Relaxed surfaces of AuSbTeO6 (C2)

Miller indices refer to the conventional cell with roughly a = 5.2 Å, b = 9.1 Å, c = 5.7 Å, beta = 104.9°. A slab's termination, or an adsorbate's site, needn't be the most stable one. Unless it was free, the lattice is the bulk crystal's, which may come from another functional.

A (001) slab with H2O added as an adsorbate (8 Au, 2 H, 49 O, 8 Sb and 8 Te atoms), relaxed in r2SCAN with the first 22 atoms held:
75
Lattice="5.2947 9.1545 0 -5.2947 9.1545 0 0 0 25.5356" pbc="T T F"
Au -0.984 9.157 6.841
Au 4.313 9.158 6.841
O -2.038 7.315 7.487
O 3.259 7.315 7.487
O -4.141 9.202 7.536
O 1.154 9.204 7.533
O -2.073 10.991 7.493
O 3.221 10.992 7.491
O 0.654 2.831 7.55
O -1.611 4.625 7.649
O 0.578 6.32 7.552
O 0.652 11.988 7.551
O 0.578 15.471 7.556
O -1.613 13.779 7.653
Te -3.651 10.759 8.642
Te 1.645 10.761 8.64
Sb -0.982 3.064 8.664
Te -0.994 6.127 8.653
Sb -3.661 7.582 8.655
Sb 1.634 7.585 8.652
Sb -0.983 12.218 8.666
Te -0.995 15.28 8.656
O 0.047 1.705 9.721
O -0.038 7.445 9.719
O -2.978 9.199 9.697
O 2.317 9.201 9.693
O 0.049 10.859 9.722
O 2.657 11.96 9.749
O -0.038 16.598 9.722
O -0.336 4.63 9.785
O -2.574 6.342 9.751
O 2.719 6.344 9.75
O -2.638 11.958 9.751
O -0.338 13.783 9.792
Au -1.983 9.237 11.482
Au 3.297 9.235 11.484
Au 0.685 13.811 11.55
Au 0.659 4.662 11.551
O -3.953 7.396 13.244
O -1.285 2.851 13.328
O 1.634 4.624 13.329
O -1.343 6.292 13.328
O 1.34 7.403 13.327
O -0.97 9.209 13.254
O 4.286 9.196 13.265
O -4.05 10.911 13.307
O 1.247 10.939 13.342
O -1.301 12.009 13.313
O 1.694 13.78 13.321
O -1.395 15.476 13.274
Sb -0.313 16.767 14.344
Te -0.338 1.533 14.399
Te -2.962 6.194 14.381
Te 2.343 6.156 14.396
Sb -0.326 7.65 14.396
Te -0.354 10.711 14.393
Sb -2.968 12.171 14.391
Sb 2.348 12.189 14.399
O -5.025 9.177 15.397
O 0.28 9.227 15.412
O -2.452 4.641 15.498
O 3.385 7.316 15.542
O -1.974 7.419 15.489
O -1.92 10.891 15.49
O 3.38 10.904 15.502
O -2.431 13.775 15.45
O 0.749 15.518 15.467
O 0.705 2.72 15.57
O 0.778 6.439 15.577
O 0.688 11.94 15.567
Au -0.287 4.599 16.159
Au -0.122 13.326 16.822
H -1.398 15.475 17.156
O -0.981 14.935 17.866
H -0.266 15.487 18.207

A (001) slab with NH3 added as an adsorbate (8 Au, 3 H, 1 N, 48 O, 8 Sb and 8 Te atoms), relaxed in r2SCAN with the first 22 atoms held:
76
Lattice="5.2947 9.1545 0 -5.2947 9.1545 0 0 0 25.5356" pbc="T T F"
Au -0.984 9.157 6.841
Au 4.313 9.158 6.841
O -2.038 7.315 7.487
O 3.259 7.315 7.487
O -4.141 9.202 7.536
O 1.154 9.204 7.533
O -2.073 10.991 7.493
O 3.221 10.992 7.491
O 0.654 2.831 7.55
O -1.611 4.625 7.649
O 0.578 6.32 7.552
O 0.652 11.988 7.551
O 0.578 15.471 7.556
O -1.613 13.779 7.653
Te -3.651 10.759 8.642
Te 1.645 10.761 8.64
Sb -0.982 3.064 8.664
Te -0.994 6.127 8.653
Sb -3.661 7.582 8.655
Sb 1.634 7.585 8.652
Sb -0.983 12.218 8.666
Te -0.995 15.28 8.656
O 0.048 1.705 9.721
O -2.574 6.342 9.75
O -0.038 7.445 9.719
O -2.979 9.2 9.696
O 2.317 9.201 9.693
O 0.048 10.859 9.721
O 2.657 11.96 9.748
O -0.038 16.598 9.722
O -0.336 4.63 9.789
O 2.718 6.343 9.75
O -2.638 11.958 9.751
O -0.339 13.784 9.788
Au 0.703 4.661 11.537
Au -1.971 9.243 11.472
Au 3.325 9.239 11.471
Au 0.677 13.822 11.544
O -1.356 6.327 13.248
O 1.378 7.401 13.231
O -0.951 9.208 13.234
O 4.353 9.211 13.235
O -1.257 2.862 13.288
O 1.731 4.625 13.298
O -3.935 7.4 13.298
O -4.006 10.934 13.312
O 1.296 10.925 13.287
O -1.238 12.015 13.303
O 1.674 13.788 13.311
O -1.316 15.446 13.314
Sb -0.28 7.62 14.327
Te -0.313 1.56 14.365
Te -2.911 6.174 14.372
Te 2.359 6.194 14.367
Te -0.288 10.695 14.373
Sb -2.905 12.188 14.367
Sb 2.375 12.19 14.372
Sb -0.297 16.805 14.375
O -2.383 4.64 15.432
O 0.769 6.352 15.445
O -4.982 9.229 15.389
O 0.317 9.186 15.375
O 0.733 2.785 15.53
O -1.896 7.37 15.49
O 3.351 7.417 15.476
O -1.869 10.909 15.474
O 3.421 10.906 15.47
O -2.424 13.792 15.48
O 0.753 11.883 15.551
O 0.816 15.603 15.56
Au -0.256 13.76 16.103
Au -0.035 4.093 16.897
H -1.297 6.211 17.389
N -0.844 5.57 18.044
H -0.135 6.089 18.55
H -1.539 5.238 18.703

A (001) slab (8 Au, 48 O, 8 Sb and 8 Te atoms), relaxed in r2SCAN with the first 22 atoms held:
72
Lattice="5.2947 9.1545 0 -5.2947 9.1545 0 0 0 25.5356" pbc="T T F"
Au -0.984 9.157 6.841
Au 4.313 9.158 6.841
O -2.038 7.315 7.487
O 3.259 7.315 7.487
O -4.141 9.202 7.536
O 1.154 9.204 7.533
O -2.073 10.991 7.493
O 3.221 10.992 7.491
O 0.654 2.831 7.55
O -1.611 4.625 7.649
O 0.578 6.32 7.552
O 0.652 11.988 7.551
O 0.578 15.471 7.556
O -1.613 13.779 7.653
Te -3.651 10.759 8.642
Te 1.645 10.761 8.64
Sb -0.982 3.064 8.664
Te -0.994 6.127 8.653
Sb -3.661 7.582 8.655
Sb 1.634 7.585 8.652
Sb -0.983 12.218 8.666
Te -0.995 15.28 8.656
O 0.048 1.705 9.721
O -0.037 7.444 9.719
O -2.98 9.199 9.695
O 2.315 9.201 9.692
O 0.049 10.859 9.721
O 2.658 11.959 9.749
O -0.038 16.597 9.722
O -0.335 4.63 9.789
O -2.574 6.342 9.751
O 2.718 6.344 9.75
O -2.638 11.957 9.751
O -0.338 13.784 9.792
Au -1.986 9.237 11.476
Au 3.309 9.238 11.474
Au 0.674 4.656 11.555
Au 0.676 13.811 11.555
O -0.974 9.203 13.24
O 4.32 9.198 13.239
O -1.272 2.858 13.309
O 1.666 4.615 13.337
O -1.356 6.278 13.308
O -3.967 7.374 13.279
O 1.329 7.375 13.279
O -4.031 10.911 13.281
O 1.264 10.916 13.28
O -1.274 12.015 13.31
O 1.671 13.771 13.335
O -1.359 15.429 13.308
Te -0.318 1.539 14.376
Te -2.953 6.176 14.388
Te 2.34 6.175 14.389
Sb -0.327 7.637 14.365
Te -0.315 10.699 14.376
Sb -2.945 12.153 14.376
Sb 2.351 12.156 14.376
Sb -0.327 16.787 14.363
O -4.996 9.193 15.38
O 0.302 9.198 15.38
O 0.724 2.728 15.544
O -2.458 4.62 15.492
O 0.762 6.411 15.538
O -1.962 7.403 15.479
O 3.333 7.4 15.48
O -1.889 10.892 15.478
O 3.403 10.887 15.476
O 0.726 11.89 15.542
O -2.464 13.773 15.495
O 0.765 15.563 15.538
Au -0.313 4.569 16.18
Au -0.328 13.733 16.186
